Relaxed structures: RhAgP2O8

One point defect at a time was put into RhAgP2O8: Ag-on-P antisite; P interstitial. The perfect cell has 36 atoms. Its lattice was held, and the atoms relaxed.

RhAgP2O8 (P-1), spin-polarized, relaxed in r2SCAN:
{"group": "P-1", "cell": {"a": 4.763, "b": 4.763, "c": 6.931, "alpha": 87.34, "beta": 87.34, "gamma": 66.34}, "sites": [["Ag", "1a", 0, 0, 0], ["O", "2i", 0.2207, 0.7038, 0.7086], ["O", "2i", 0.2408, 0.2407, 0.5409], ["O", "2i", 0.2537, 0.2537, 0.9161], ["O", "2i", 0.2963, 0.7789, 0.2914], ["P", "2i", 0.3451, 0.3451, 0.7198], ["Rh", "1b", 0, 0, 0.5]]}

RhAgP2O8 (started in P-1), spin-polarized, relaxed in PBEsol (doubtful):
{"group": "C2/m", "cell": {"a": 8.009, "b": 5.194, "c": 6.966, "beta": 93.62}, "sites": [["Ag", "2a", 0, 0, 0], ["O", "4i", 0.2394, 0, 0.4627], ["O", "4i", 0.2489, 0.5, 0.9135], ["O", "8j", 0.0384, 0.258, 0.7051], ["P", "4i", 0.1576, 0.5, 0.7169], ["Rh", "2c", 0, 0, 0.5]]}

A neutral Ag-on-P antisite in RhAgP2O8 (P-1), 36-atom cell, spin-polarized, relaxed in r2SCAN:
36
Lattice="-7.9727 0 -0.0798 3.5334 -2.6058 6.9558 -0.4529 5.2115 6.9159" pbc="T T T"
Ag -5.535 -0.476 1.341
O -0.559 1.251 1.97
O -6.401 -0.015 3.188
Rh -0.199 -0.019 3.455
O -2.186 -0.009 3.685
O -6.163 2.565 3.765
O -4.088 1.206 4.803
O -0.117 -1.417 4.859
O -4.001 -1.268 4.869
P -3.082 0.011 4.903
P -7.023 2.603 5.025
O 0.058 1.306 5.055
O -2.389 0.149 6.24
O -6.321 2.741 6.374
Ag 3.22 -2.358 6.872
Ag -0.41 0.066 6.932
Ag -4.297 2.476 6.906
O -2.978 -1.903 7.202
O 1.578 0.122 7.546
O -2.335 2.475 7.513
O -0.833 -1.075 8.835
P 2.195 0.001 8.926
P -1.725 2.601 8.889
O -4.555 3.637 8.947
O -0.905 3.951 8.858
O -4.687 1.086 9.017
O -0.64 1.496 9.031
O 1.278 0.034 10.14
O -2.602 2.516 10.127
Rh -0.678 -0.033 10.293
Rh -4.562 2.512 10.381
O 1.427 2.65 10.804
O -0.476 1.263 11.792
O -4.467 1.224 11.913
P 0.374 2.561 11.896
O 0.837 2.552 13.352

A neutral Ag-on-P antisite in RhAgP2O8 (P-1), 36-atom cell, spin-polarized, relaxed in PBEsol (doubtful: it relaxed to a cell whose proportions differ from the given one's by over 8%):
36
Lattice="-8.0091 0 -0.0491 3.5226 -2.5971 6.9741 -0.4819 5.1943 6.9495" pbc="T T T"
Ag -5.535 -0.352 1.466
O -0.497 1.283 2.047
O -6.456 -0.097 3.276
Rh -0.222 -0.034 3.48
O -2.186 -0.016 3.706
O -6.192 2.524 3.758
O -0.144 -1.458 4.841
O -4.134 1.17 4.773
O -3.999 -1.301 4.92
P -3.097 0.008 4.933
P -7.056 2.567 5.033
O 0.067 1.249 5.063
O -2.402 0.17 6.27
O -6.373 2.722 6.391
Ag 3.241 -2.35 6.901
Ag -0.431 0.079 6.975
Ag -4.388 2.576 6.969
O -2.999 -1.857 7.279
O 1.552 0.057 7.572
O -2.457 2.432 7.597
O -0.845 -1.042 8.821
O -1.03 3.971 8.903
P 2.159 0.002 8.965
O -4.807 1.156 9.049
P -1.825 2.6 8.962
O -0.701 1.525 9.118
O -4.602 3.71 9.065
O 1.23 0.019 10.182
O -2.692 2.497 10.228
Rh -0.721 -0.03 10.327
Rh -4.642 2.512 10.449
O 1.399 2.626 10.803
O -4.547 1.174 11.923
O -0.482 1.206 11.855
P 0.356 2.529 11.932
O 0.841 2.531 13.381

A neutral P interstitial in RhAgP2O8 (P-1), 36-atom cell, spin-polarized, relaxed in r2SCAN:
37
Lattice="-7.9727 0 -0.0798 3.5334 -2.6058 6.9558 -0.4529 5.2115 6.9159" pbc="T T T"
O -5.678 0.111 0.491
P -5.253 0.006 1.937
O -4.302 1.228 2.063
O -0.179 1.383 2.161
O -6.247 -0.035 3.083
Rh -0.236 -0.041 3.52
O -6.136 2.591 3.795
O -2.243 -0.019 3.932
O -0.168 -1.42 4.915
O -4.081 1.35 4.914
P -7.123 2.514 4.924
O -4.354 -1.159 5.009
O 0.038 1.201 5.019
P -3.146 0.16 5.106
O -6.571 2.642 6.361
P -5.024 -1.576 6.453
O -2.748 -0.005 6.522
Ag -4.482 2.736 6.903
Ag -0.506 -0.059 7.004
Ag 0.046 4.289 7.054
O 2.28 -0.264 7.192
O -2.47 2.797 7.506
O -4.74 1.306 8.799
P 2.469 -0.024 8.853
O -1.011 1.318 8.876
P -1.892 2.599 8.892
O -4.82 3.934 8.943
O -0.883 3.795 9.042
O 1.219 0.015 9.628
O -2.773 2.598 10.131
Rh -0.689 0.02 10.35
Rh -4.734 2.563 10.343
O 1.24 2.57 10.535
O -4.642 1.058 11.702
P 0.329 2.61 11.716
O -0.445 1.32 11.894
O 1.215 2.793 13.057

A neutral P interstitial in RhAgP2O8 (P-1), 36-atom cell, spin-polarized, relaxed in PBEsol (doubtful):
37
Lattice="-8.0091 0 -0.0491 3.5226 -2.5971 6.9741 -0.4819 5.1943 6.9495" pbc="T T T"
O -5.746 0.1 0.517
P -5.323 0.007 1.966
O -4.358 1.237 2.082
O -0.242 1.354 2.168
O -6.31 -0.018 3.136
Rh -0.248 -0.033 3.55
O -6.153 2.582 3.82
O -2.235 -0.025 3.961
O -4.087 1.357 4.925
O -0.138 -1.38 4.961
O -4.373 -1.165 5.005
O 0.034 1.209 5.034
P -7.142 2.524 4.966
P -3.182 0.128 5.121
O -6.583 2.649 6.404
P -5.009 -1.573 6.54
O -2.816 -0.038 6.562
Ag -4.512 2.699 6.932
Ag -0.583 -0.054 7.019
Ag -0.017 4.192 7.139
O 2.233 -0.245 7.212
O -2.521 2.843 7.572
P 2.407 -0.019 8.872
O -4.804 1.307 8.876
O -1.099 1.28 8.907
P -1.956 2.59 8.959
O -4.905 3.913 9.017
O -0.903 3.756 9.149
O 1.155 0.039 9.666
O -2.843 2.591 10.209
Rh -0.73 0.022 10.389
Rh -4.797 2.565 10.412
O 1.232 2.575 10.564
O -4.677 1.081 11.755
P 0.329 2.614 11.772
O -0.477 1.324 11.917
O 1.224 2.764 13.105
